Relaxed structures from a DFT study of Rh on Ru's site at the coherent twin boundary on (10-11) in Ru (P63/mmc)

They can include metastable forms and reference structures, such as a clean host or a free molecule. Learned potentials proposed many of the starting structures, and made any amorphous part.

A guest at one site (RhRu251), relaxed in r2SCAN:
252
Lattice="0 -9.7272 0 9.465 4.8636 0 0 0 37.0777" pbc="T T T"
Ru 0 -4.647 0.804
Ru 2.705 -4.647 0.804
Ru 5.408 -4.647 0.803
Ru 8.113 -4.647 0.803
Ru 1.352 0.216 0.803
Ru 4.056 0.216 0.803
Ru 6.761 0.216 0.803
Ru 0 -7.266 1.144
Ru 2.705 -7.266 1.144
Ru 1.352 -2.403 1.145
Ru 4.057 -2.403 1.145
Ru 6.76 -2.403 1.145
Ru 5.409 2.461 1.145
Ru 8.113 2.461 1.145
Ru 1.352 -5.772 2.849
Ru 4.057 -5.771 2.853
Ru 6.761 -5.771 2.852
Ru 0 -0.908 2.852
Ru 2.704 -0.908 2.852
Ru 5.408 -0.907 2.852
Ru 8.112 -0.907 2.853
Ru 1.352 -8.391 3.198
Ru 0 -3.53 3.198
Ru 2.704 -3.53 3.198
Ru 5.41 -3.528 3.197
Ru 8.113 -3.53 3.199
Ru 4.056 1.334 3.199
Ru 6.759 1.336 3.197
Ru 0 -6.907 4.918
Ru 2.704 -6.907 4.918
Ru 5.408 -6.909 4.919
Ru 1.352 -2.043 4.919
Ru 4.057 -2.042 4.921
Ru 6.761 -2.045 4.919
Ru 8.112 2.821 4.921
Ru 0 -9.523 5.238
Ru 1.352 -4.659 5.238
Ru 4.053 -4.665 5.243
Ru 6.759 -4.661 5.24
Ru 2.704 0.204 5.238
Ru 5.41 0.203 5.24
Ru 8.116 0.199 5.243
Ru 1.352 -8.045 6.923
Ru 0 -3.169 6.938
Ru 2.704 -3.169 6.938
Ru 5.409 -3.173 6.941
Ru 8.115 -3.172 6.939
Ru 4.054 1.692 6.939
Ru 6.76 1.691 6.941
Ru 2.706 -5.745 7.321
Ru 5.408 -5.75 7.33
Ru 1.352 -0.884 7.332
Ru 4.059 -0.889 7.331
Ru 6.762 -0.886 7.33
Ru 9.463 -0.882 7.321
Ru 8.111 3.974 7.331
Ru 0 -9.201 9.217
Rh 1.352 -6.938 9.217
Ru 4.053 -6.945 9.217
Ru 1.352 -4.311 9.217
Ru 4.057 -4.319 9.217
Ru 6.761 -4.32 9.217
Ru 2.706 -2.081 9.217
Ru 5.414 -2.079 9.217
Ru 8.116 -2.081 9.217
Ru 2.705 0.526 9.217
Ru 5.408 0.543 9.217
Ru 8.112 0.544 9.217
Ru 6.755 2.784 9.217
Ru 9.463 2.782 9.217
Ru 2.706 -5.745 11.113
Ru 5.408 -5.75 11.103
Ru 1.352 -0.884 11.102
Ru 4.059 -0.889 11.103
Ru 6.762 -0.886 11.103
Ru 9.463 -0.882 11.113
Ru 8.111 3.974 11.103
Ru 1.352 -8.045 11.511
Ru 0 -3.169 11.496
Ru 2.704 -3.169 11.496
Ru 5.409 -3.173 11.493
Ru 8.115 -3.172 11.495
Ru 4.054 1.692 11.495
Ru 6.76 1.691 11.493
Ru 0 -9.523 13.195
Ru 1.352 -4.659 13.195
Ru 4.053 -4.665 13.19
Ru 6.759 -4.661 13.194
Ru 2.704 0.204 13.195
Ru 5.41 0.203 13.194
Ru 8.116 0.199 13.19
Ru 0 -6.907 13.515
Ru 2.704 -6.907 13.515
Ru 5.408 -6.909 13.514
Ru 1.352 -2.043 13.515
Ru 4.057 -2.042 13.512
Ru 6.761 -2.045 13.514
Ru 8.112 2.821 13.512
Ru 1.352 -8.391 15.235
Ru 0 -3.53 15.235
Ru 2.704 -3.53 15.235
Ru 5.41 -3.528 15.236
Ru 8.113 -3.53 15.235
Ru 4.056 1.334 15.235
Ru 6.759 1.336 15.236
Ru 1.352 -5.772 15.584
Ru 4.057 -5.771 15.58
Ru 6.761 -5.771 15.582
Ru 0 -0.908 15.581
Ru 2.704 -0.908 15.581
Ru 5.408 -0.907 15.582
Ru 8.112 -0.907 15.58
Ru 0 -7.266 17.289
Ru 2.705 -7.266 17.289
Ru 1.352 -2.403 17.289
Ru 4.057 -2.403 17.288
Ru 6.76 -2.403 17.288
Ru 5.409 2.461 17.288
Ru 8.113 2.461 17.288
Ru 0 -4.647 17.63
Ru 2.705 -4.647 17.63
Ru 5.408 -4.647 17.63
Ru 8.113 -4.647 17.63
Ru 1.352 0.216 17.63
Ru 4.056 0.216 17.63
Ru 6.761 0.216 17.63
Ru 1.352 -6.137 19.343
Ru 4.056 -6.137 19.343
Ru 6.761 -6.137 19.343
Ru 0 -1.274 19.344
Ru 2.704 -1.274 19.344
Ru 5.409 -1.274 19.343
Ru 8.113 -1.274 19.343
Ru 0 -8.382 19.684
Ru 1.352 -3.518 19.684
Ru 4.057 -3.518 19.684
Ru 6.761 -3.518 19.684
Ru 2.704 1.345 19.684
Ru 5.409 1.345 19.684
Ru 8.113 1.345 19.684
Ru 0 -5.013 21.392
Ru 2.704 -5.013 21.392
Ru 5.409 -5.013 21.391
Ru 8.113 -5.013 21.391
Ru 1.352 -0.15 21.391
Ru 4.057 -0.149 21.391
Ru 6.761 -0.15 21.391
Ru 1.352 -7.255 21.738
Ru 4.056 -7.255 21.738
Ru 0 -2.391 21.738
Ru 2.704 -2.391 21.738
Ru 5.409 -2.392 21.738
Ru 8.113 -2.392 21.738
Ru 6.761 2.472 21.738
Ru 0 -8.741 23.459
Ru 1.352 -3.878 23.459
Ru 4.056 -3.877 23.459
Ru 6.761 -3.877 23.459
Ru 2.704 0.986 23.459
Ru 5.408 0.986 23.459
Ru 8.113 0.986 23.459
Ru 0 -6.124 23.779
Ru 2.704 -6.124 23.779
Ru 5.409 -6.124 23.779
Ru 1.352 -1.26 23.779
Ru 4.056 -1.26 23.779
Ru 6.761 -1.26 23.779
Ru 8.113 3.603 23.779
Ru 1.352 -7.614 25.478
Ru 4.057 -7.614 25.479
Ru 0 -2.75 25.479
Ru 2.704 -2.75 25.479
Ru 5.408 -2.75 25.479
Ru 8.113 -2.75 25.479
Ru 6.761 2.113 25.479
Ru 1.352 -5.036 25.869
Ru 4.056 -5.036 25.869
Ru 6.761 -5.036 25.869
Ru 0 -0.172 25.869
Ru 2.704 -0.172 25.869
Ru 5.409 -0.172 25.869
Ru 8.113 -0.172 25.869
Ru 1.352 -8.705 27.756
Ru 0 -6.465 27.756
Ru 2.704 -6.465 27.756
Ru 5.408 -6.465 27.756
Ru 0 -3.842 27.756
Ru 2.704 -3.842 27.756
Ru 5.409 -3.842 27.756
Ru 8.113 -3.842 27.756
Ru 1.352 -1.602 27.756
Ru 4.056 -1.602 27.756
Ru 6.761 -1.602 27.756
Ru 4.056 1.022 27.756
Ru 6.761 1.022 27.756
Ru 8.113 3.262 27.756
Ru 1.352 -5.036 29.642
Ru 4.056 -5.036 29.642
Ru 6.761 -5.036 29.642
Ru 0 -0.172 29.642
Ru 2.704 -0.172 29.642
Ru 5.409 -0.172 29.642
Ru 8.113 -0.172 29.642
Ru 1.352 -7.614 30.033
Ru 4.057 -7.614 30.033
Ru 0 -2.75 30.032
Ru 2.704 -2.75 30.032
Ru 5.408 -2.75 30.033
Ru 8.113 -2.75 30.033
Ru 6.761 2.113 30.033
Ru 0 -6.124 31.732
Ru 2.704 -6.124 31.732
Ru 5.409 -6.124 31.732
Ru 1.352 -1.26 31.732
Ru 4.056 -1.26 31.732
Ru 6.761 -1.26 31.732
Ru 8.113 3.603 31.732
Ru 0 -8.741 32.052
Ru 1.352 -3.878 32.053
Ru 4.056 -3.877 32.052
Ru 6.761 -3.877 32.052
Ru 2.704 0.986 32.052
Ru 5.408 0.986 32.052
Ru 8.113 0.986 32.052
Ru 1.352 -7.255 33.773
Ru 4.056 -7.255 33.773
Ru 0 -2.391 33.773
Ru 2.704 -2.391 33.773
Ru 5.409 -2.392 33.773
Ru 8.113 -2.392 33.773
Ru 6.761 2.472 33.773
Ru 0 -5.013 34.12
Ru 2.704 -5.013 34.12
Ru 5.409 -5.013 34.12
Ru 8.113 -5.013 34.12
Ru 1.352 -0.15 34.12
Ru 4.057 -0.149 34.12
Ru 6.761 -0.15 34.12
Ru 0 -8.382 35.827
Ru 1.352 -3.518 35.827
Ru 4.057 -3.518 35.827
Ru 6.761 -3.518 35.827
Ru 2.704 1.345 35.827
Ru 5.409 1.345 35.827
Ru 8.113 1.345 35.827
Ru 1.352 -6.137 36.168
Ru 4.056 -6.137 36.168
Ru 6.761 -6.137 36.168
Ru 0 -1.274 36.167
Ru 2.704 -1.274 36.167
Ru 5.409 -1.274 36.168
Ru 8.113 -1.274 36.168

A guest at one site (RhRu251), relaxed in r2SCAN:
252
Lattice="0 -9.7272 0 9.465 4.8636 0 0 0 37.0777" pbc="T T T"
Ru 0 -4.648 0.804
Ru 2.704 -4.647 0.804
Ru 5.408 -4.648 0.804
Ru 8.112 -4.647 0.803
Ru 1.352 0.216 0.803
Ru 4.056 0.216 0.803
Ru 6.761 0.216 0.803
Ru 0 -7.266 1.145
Ru 2.704 -7.266 1.145
Ru 1.352 -2.403 1.144
Ru 4.056 -2.403 1.144
Ru 6.76 -2.403 1.144
Ru 5.409 2.461 1.145
Ru 8.113 2.461 1.144
Ru 1.351 -5.773 2.851
Ru 4.057 -5.773 2.851
Ru 6.761 -5.771 2.85
Ru 0 -0.909 2.852
Ru 2.704 -0.907 2.852
Ru 5.409 -0.909 2.852
Ru 8.112 -0.908 2.85
Ru 1.352 -8.394 3.198
Ru 0 -3.53 3.198
Ru 2.704 -3.528 3.199
Ru 5.409 -3.53 3.198
Ru 8.114 -3.529 3.199
Ru 4.057 1.333 3.198
Ru 6.759 1.335 3.199
Ru 0.003 -6.909 4.923
Ru 2.704 -6.907 4.918
Ru 5.406 -6.909 4.923
Ru 1.35 -2.042 4.919
Ru 4.059 -2.042 4.919
Ru 6.761 -2.043 4.918
Ru 8.112 2.821 4.918
Ru 1.352 -4.661 5.238
Ru 4.056 -4.661 5.238
Ru 6.76 -4.661 5.239
Ru 9.463 -4.662 5.238
Ru 2.704 0.202 5.239
Ru 5.411 0.202 5.238
Ru 8.114 0.203 5.239
Ru 1.348 -8.034 6.936
Ru 0 -3.17 6.938
Ru 2.704 -3.177 6.94
Ru 5.409 -3.17 6.938
Ru 8.113 -3.171 6.941
Ru 4.061 1.693 6.936
Ru 6.761 1.692 6.941
Ru 2.704 -5.751 7.327
Ru 5.41 -5.747 7.332
Ru 1.352 -0.898 7.322
Ru 4.056 -0.898 7.322
Ru 6.761 -0.886 7.328
Ru 9.463 -0.883 7.332
Ru 8.113 3.978 7.328
Ru 1.35 -6.935 9.217
Ru 4.058 -6.935 9.217
Ru 1.358 -4.32 9.217
Ru 4.05 -4.32 9.217
Ru 6.771 -4.316 9.217
Ru 9.452 -4.315 9.217
Ru 2.704 -2.077 9.217
Ru 5.41 -2.079 9.217
Ru 8.111 -2.074 9.217
Rh 2.704 0.546 9.217
Ru 5.422 0.549 9.217
Ru 8.103 0.548 9.217
Ru 6.763 2.789 9.217
Ru 9.464 2.785 9.217
Ru 2.704 -5.751 11.106
Ru 5.41 -5.747 11.102
Ru 1.352 -0.898 11.112
Ru 4.056 -0.898 11.112
Ru 6.761 -0.886 11.105
Ru 9.463 -0.883 11.102
Ru 8.113 3.978 11.105
Ru 1.348 -8.034 11.497
Ru 0 -3.17 11.496
Ru 2.704 -3.177 11.494
Ru 5.409 -3.17 11.496
Ru 8.113 -3.171 11.493
Ru 4.061 1.693 11.497
Ru 6.761 1.692 11.493
Ru 1.352 -4.661 13.195
Ru 4.056 -4.661 13.195
Ru 6.76 -4.661 13.194
Ru 9.463 -4.662 13.195
Ru 2.704 0.202 13.194
Ru 5.411 0.202 13.195
Ru 8.114 0.203 13.194
Ru 0.003 -6.909 13.51
Ru 2.704 -6.907 13.515
Ru 5.406 -6.909 13.51
Ru 1.35 -2.042 13.515
Ru 4.059 -2.042 13.515
Ru 6.761 -2.043 13.515
Ru 8.112 2.821 13.515
Ru 1.352 -8.394 15.236
Ru 0 -3.53 15.235
Ru 2.704 -3.528 15.234
Ru 5.409 -3.53 15.235
Ru 8.114 -3.529 15.235
Ru 4.057 1.333 15.236
Ru 6.759 1.335 15.235
Ru 1.351 -5.773 15.582
Ru 4.057 -5.773 15.582
Ru 6.761 -5.771 15.583
Ru 0 -0.909 15.581
Ru 2.704 -0.907 15.581
Ru 5.409 -0.909 15.581
Ru 8.112 -0.908 15.583
Ru 0 -7.266 17.289
Ru 2.704 -7.266 17.289
Ru 1.352 -2.403 17.289
Ru 4.056 -2.403 17.289
Ru 6.76 -2.403 17.289
Ru 5.409 2.461 17.289
Ru 8.113 2.461 17.289
Ru 0 -4.648 17.63
Ru 2.704 -4.647 17.629
Ru 5.408 -4.648 17.63
Ru 8.112 -4.647 17.63
Ru 1.352 0.216 17.63
Ru 4.056 0.216 17.63
Ru 6.761 0.216 17.63
Ru 1.352 -6.137 19.344
Ru 4.056 -6.137 19.344
Ru 6.761 -6.138 19.344
Ru 0 -1.274 19.344
Ru 2.704 -1.274 19.343
Ru 5.409 -1.274 19.344
Ru 8.113 -1.274 19.344
Ru 0 -8.382 19.684
Ru 1.352 -3.519 19.685
Ru 4.056 -3.519 19.685
Ru 6.761 -3.519 19.685
Ru 2.704 1.345 19.684
Ru 5.408 1.345 19.684
Ru 8.113 1.345 19.685
Ru 0 -5.013 21.391
Ru 2.704 -5.013 21.391
Ru 5.409 -5.013 21.391
Ru 8.113 -5.013 21.392
Ru 1.352 -0.15 21.392
Ru 4.056 -0.15 21.392
Ru 6.761 -0.15 21.392
Ru 1.352 -7.256 21.738
Ru 4.056 -7.256 21.738
Ru 0 -2.392 21.738
Ru 2.704 -2.392 21.738
Ru 5.409 -2.392 21.738
Ru 8.113 -2.392 21.738
Ru 6.761 2.472 21.738
Ru 0 -8.741 23.459
Ru 1.352 -3.878 23.459
Ru 4.056 -3.878 23.459
Ru 6.761 -3.878 23.459
Ru 2.704 0.986 23.459
Ru 5.409 0.986 23.459
Ru 8.113 0.986 23.459
Ru 0 -6.124 23.779
Ru 2.704 -6.124 23.779
Ru 5.409 -6.124 23.779
Ru 1.352 -1.26 23.78
Ru 4.056 -1.26 23.78
Ru 6.761 -1.26 23.78
Ru 8.113 3.603 23.78
Ru 1.352 -7.614 25.479
Ru 4.056 -7.614 25.479
Ru 0 -2.75 25.479
Ru 2.704 -2.751 25.479
Ru 5.409 -2.75 25.479
Ru 8.113 -2.751 25.479
Ru 6.761 2.113 25.479
Ru 1.352 -5.036 25.869
Ru 4.056 -5.036 25.869
Ru 6.761 -5.036 25.869
Ru 0 -0.172 25.869
Ru 2.704 -0.172 25.869
Ru 5.409 -0.172 25.869
Ru 8.113 -0.172 25.869
Ru 1.352 -8.706 27.756
Ru 0 -6.465 27.756
Ru 2.704 -6.466 27.756
Ru 5.409 -6.465 27.756
Ru 0 -3.842 27.756
Ru 2.704 -3.842 27.756
Ru 5.409 -3.842 27.756
Ru 8.113 -3.842 27.756
Ru 1.352 -1.602 27.756
Ru 4.056 -1.602 27.756
Ru 6.761 -1.602 27.756
Ru 4.056 1.022 27.756
Ru 6.761 1.022 27.756
Ru 8.113 3.262 27.756
Ru 1.352 -5.036 29.642
Ru 4.056 -5.036 29.642
Ru 6.761 -5.036 29.642
Ru 0 -0.172 29.642
Ru 2.704 -0.172 29.642
Ru 5.409 -0.172 29.642
Ru 8.113 -0.172 29.642
Ru 1.352 -7.614 30.032
Ru 4.056 -7.614 30.032
Ru 0 -2.75 30.032
Ru 2.704 -2.751 30.032
Ru 5.409 -2.75 30.032
Ru 8.113 -2.751 30.032
Ru 6.761 2.113 30.032
Ru 0 -6.124 31.732
Ru 2.704 -6.124 31.732
Ru 5.409 -6.124 31.732
Ru 1.352 -1.26 31.732
Ru 4.056 -1.26 31.732
Ru 6.761 -1.26 31.732
Ru 8.113 3.603 31.732
Ru 0 -8.741 32.052
Ru 1.352 -3.878 32.052
Ru 4.056 -3.878 32.052
Ru 6.761 -3.878 32.052
Ru 2.704 0.986 32.052
Ru 5.409 0.986 32.052
Ru 8.113 0.986 32.052
Ru 1.352 -7.256 33.773
Ru 4.056 -7.256 33.773
Ru 0 -2.392 33.773
Ru 2.704 -2.392 33.773
Ru 5.409 -2.392 33.773
Ru 8.113 -2.392 33.773
Ru 6.761 2.472 33.773
Ru 0 -5.013 34.12
Ru 2.704 -5.013 34.12
Ru 5.409 -5.013 34.12
Ru 8.113 -5.013 34.12
Ru 1.352 -0.15 34.12
Ru 4.056 -0.15 34.12
Ru 6.761 -0.15 34.12
Ru 0 -8.382 35.827
Ru 1.352 -3.519 35.827
Ru 4.056 -3.519 35.827
Ru 6.761 -3.519 35.827
Ru 2.704 1.345 35.827
Ru 5.408 1.345 35.827
Ru 8.113 1.345 35.827
Ru 1.352 -6.137 36.168
Ru 4.056 -6.137 36.168
Ru 6.761 -6.138 36.168
Ru 0 -1.274 36.168
Ru 2.704 -1.274 36.168
Ru 5.409 -1.274 36.168
Ru 8.113 -1.274 36.168

A guest at one site (RhRu251), relaxed in r2SCAN:
252
Lattice="0 -9.7272 0 9.465 4.8636 0 0 0 37.0777" pbc="T T T"
Ru 0 -4.647 0.804
Ru 2.704 -4.647 0.802
Ru 5.409 -4.647 0.804
Ru 8.113 -4.647 0.804
Ru 1.352 0.216 0.804
Ru 4.056 0.216 0.804
Ru 6.761 0.217 0.804
Ru 0 -7.266 1.145
Ru 2.704 -7.264 1.145
Ru 1.352 -2.404 1.144
Ru 4.056 -2.404 1.144
Ru 6.761 -2.402 1.144
Ru 5.409 2.461 1.145
Ru 8.112 2.462 1.144
Ru 2.704 -0.907 2.85
Ru 1.352 -5.773 2.85
Ru 4.057 -5.773 2.85
Ru 6.762 -5.772 2.852
Ru -0.001 -0.907 2.853
Ru 5.409 -0.907 2.853
Ru 8.112 -0.908 2.852
Ru 1.352 -8.393 3.197
Ru 0.002 -3.532 3.201
Ru 2.704 -3.529 3.199
Ru 5.406 -3.532 3.201
Ru 8.112 -3.529 3.199
Ru 4.056 1.335 3.197
Ru 6.761 1.335 3.199
Ru 0 -6.907 4.921
Ru 2.704 -6.914 4.912
Ru 5.408 -6.907 4.921
Ru 1.351 -2.043 4.919
Ru 4.057 -2.043 4.919
Ru 6.761 -2.043 4.92
Ru 8.113 2.821 4.92
Ru 1.353 -4.658 5.233
Ru 4.056 -4.658 5.233
Ru 6.762 -4.66 5.239
Ru 9.464 -4.662 5.243
Ru 2.704 0.201 5.237
Ru 5.41 0.202 5.243
Ru 8.112 0.203 5.239
Ru 1.353 -8.043 6.936
Ru 0.002 -3.171 6.939
Ru 5.407 -3.171 6.939
Ru 8.111 -3.171 6.94
Ru 2.704 -3.149 6.935
Ru 4.055 1.684 6.936
Ru 6.762 1.693 6.94
Rh 2.704 -5.739 7.326
Ru 5.415 -5.75 7.335
Ru 1.353 -0.884 7.329
Ru 4.056 -0.884 7.329
Ru 6.767 -0.885 7.331
Ru 9.458 -0.886 7.335
Ru 8.107 3.978 7.331
Ru 0 -9.183 9.218
Ru 1.353 -6.944 9.215
Ru 4.056 -6.944 9.215
Ru 1.343 -4.312 9.239
Ru 4.066 -4.312 9.239
Ru 6.76 -4.319 9.221
Ru 2.704 -2.082 9.218
Ru 5.411 -2.076 9.217
Ru 8.113 -2.08 9.218
Ru 2.704 0.543 9.222
Ru 5.409 0.544 9.218
Ru 8.114 0.544 9.221
Ru 6.761 2.784 9.218
Ru 9.463 2.788 9.217
Ru 0.001 -5.752 11.105
Ru 5.408 -5.752 11.105
Ru 2.704 -5.747 11.103
Ru 1.35 -0.886 11.103
Ru 4.059 -0.886 11.103
Ru 6.758 -0.886 11.105
Ru 8.115 3.978 11.105
Ru 1.351 -8.035 11.492
Ru 0.002 -3.175 11.49
Ru 2.704 -3.172 11.496
Ru 5.406 -3.175 11.49
Ru 8.112 -3.171 11.495
Ru 4.058 1.692 11.492
Ru 6.761 1.693 11.495
Ru 0 -9.526 13.194
Ru 1.352 -4.663 13.194
Ru 4.057 -4.663 13.194
Ru 6.759 -4.66 13.193
Ru 2.704 0.203 13.193
Ru 5.408 0.201 13.194
Ru 8.115 0.203 13.193
Ru 0 -6.909 13.514
Ru 2.704 -6.908 13.513
Ru 5.409 -6.909 13.514
Ru 1.352 -2.045 13.514
Ru 4.057 -2.045 13.514
Ru 6.762 -2.043 13.516
Ru 8.112 2.821 13.516
Ru 1.352 -8.394 15.235
Ru 0 -3.53 15.235
Ru 2.704 -3.53 15.235
Ru 5.409 -3.53 15.235
Ru 8.113 -3.53 15.235
Ru 4.056 1.333 15.235
Ru 6.76 1.333 15.235
Ru 1.352 -5.772 15.582
Ru 4.056 -5.772 15.582
Ru 6.761 -5.772 15.581
Ru 0 -0.909 15.581
Ru 2.704 -0.909 15.581
Ru 5.408 -0.909 15.581
Ru 8.113 -0.909 15.581
Ru 0 -7.267 17.288
Ru 2.704 -7.267 17.288
Ru 1.352 -2.403 17.288
Ru 4.056 -2.403 17.288
Ru 6.761 -2.403 17.289
Ru 5.409 2.46 17.288
Ru 8.113 2.46 17.289
Ru 0 -4.648 17.629
Ru 2.704 -4.648 17.629
Ru 5.409 -4.648 17.629
Ru 8.113 -4.648 17.63
Ru 1.352 0.216 17.63
Ru 4.056 0.216 17.63
Ru 6.761 0.216 17.63
Ru 1.352 -6.138 19.343
Ru 4.056 -6.138 19.343
Ru 6.761 -6.138 19.343
Ru 0 -1.275 19.343
Ru 2.704 -1.274 19.343
Ru 5.409 -1.275 19.343
Ru 8.113 -1.274 19.343
Ru 0 -8.383 19.684
Ru 1.352 -3.519 19.684
Ru 4.056 -3.519 19.684
Ru 6.761 -3.519 19.684
Ru 2.704 1.345 19.684
Ru 5.409 1.345 19.684
Ru 8.113 1.345 19.684
Ru 0 -5.014 21.391
Ru 2.704 -5.014 21.391
Ru 5.409 -5.014 21.391
Ru 8.113 -5.014 21.391
Ru 1.352 -0.15 21.391
Ru 4.056 -0.15 21.391
Ru 6.761 -0.15 21.391
Ru 1.352 -7.256 21.738
Ru 4.056 -7.256 21.738
Ru 0 -2.392 21.738
Ru 2.704 -2.392 21.737
Ru 5.409 -2.392 21.738
Ru 8.113 -2.392 21.738
Ru 6.761 2.471 21.738
Ru 0 -8.741 23.459
Ru 1.352 -3.878 23.458
Ru 4.056 -3.878 23.458
Ru 6.761 -3.878 23.459
Ru 2.704 0.986 23.459
Ru 5.409 0.986 23.459
Ru 8.113 0.986 23.459
Ru 0 -6.124 23.779
Ru 2.704 -6.124 23.779
Ru 5.409 -6.124 23.779
Ru 1.352 -1.261 23.779
Ru 4.056 -1.261 23.779
Ru 6.761 -1.261 23.779
Ru 8.113 3.603 23.779
Ru 1.352 -7.614 25.478
Ru 4.056 -7.614 25.478
Ru 0 -2.751 25.478
Ru 2.704 -2.751 25.478
Ru 5.409 -2.751 25.478
Ru 8.113 -2.751 25.478
Ru 6.761 2.113 25.478
Ru 1.352 -5.036 25.869
Ru 4.056 -5.036 25.869
Ru 6.761 -5.036 25.869
Ru 0 -0.173 25.869
Ru 2.704 -0.173 25.869
Ru 5.409 -0.173 25.869
Ru 8.113 -0.172 25.869
Ru 1.352 -8.706 27.755
Ru 0 -6.465 27.756
Ru 2.704 -6.466 27.755
Ru 5.409 -6.465 27.756
Ru 0 -3.842 27.755
Ru 2.704 -3.842 27.755
Ru 5.409 -3.842 27.755
Ru 8.113 -3.842 27.755
Ru 1.352 -1.602 27.755
Ru 4.056 -1.602 27.755
Ru 6.761 -1.602 27.755
Ru 4.056 1.022 27.755
Ru 6.761 1.022 27.755
Ru 8.113 3.262 27.755
Ru 1.352 -5.036 29.642
Ru 4.056 -5.036 29.642
Ru 6.761 -5.036 29.642
Ru 0 -0.172 29.642
Ru 2.704 -0.172 29.642
Ru 5.408 -0.172 29.642
Ru 8.113 -0.172 29.642
Ru 1.352 -7.614 30.032
Ru 4.056 -7.614 30.032
Ru 0 -2.75 30.032
Ru 2.704 -2.751 30.033
Ru 5.409 -2.75 30.032
Ru 8.113 -2.751 30.032
Ru 6.761 2.113 30.032
Ru 0 -6.124 31.732
Ru 2.704 -6.124 31.732
Ru 5.408 -6.124 31.732
Ru 1.352 -1.26 31.731
Ru 4.057 -1.26 31.731
Ru 6.761 -1.26 31.732
Ru 8.113 3.603 31.732
Ru 0 -8.741 32.052
Ru 1.352 -3.877 32.052
Ru 4.056 -3.877 32.052
Ru 6.761 -3.878 32.052
Ru 2.704 0.986 32.052
Ru 5.409 0.986 32.052
Ru 8.113 0.986 32.052
Ru 1.352 -7.255 33.773
Ru 4.056 -7.255 33.773
Ru 0 -2.391 33.773
Ru 2.704 -2.392 33.773
Ru 5.409 -2.391 33.773
Ru 8.113 -2.392 33.773
Ru 6.761 2.472 33.773
Ru 0 -5.013 34.119
Ru 2.704 -5.013 34.12
Ru 5.409 -5.013 34.119
Ru 8.113 -5.013 34.12
Ru 1.352 -0.15 34.119
Ru 4.056 -0.15 34.119
Ru 6.761 -0.15 34.12
Ru 0 -8.382 35.826
Ru 1.352 -3.518 35.827
Ru 4.057 -3.518 35.827
Ru 6.761 -3.518 35.826
Ru 2.704 1.345 35.827
Ru 5.409 1.345 35.826
Ru 8.113 1.345 35.826
Ru 1.352 -6.137 36.167
Ru 4.056 -6.137 36.167
Ru 6.761 -6.137 36.168
Ru 0 -1.274 36.168
Ru 2.704 -1.274 36.168
Ru 5.409 -1.274 36.168
Ru 8.112 -1.274 36.168
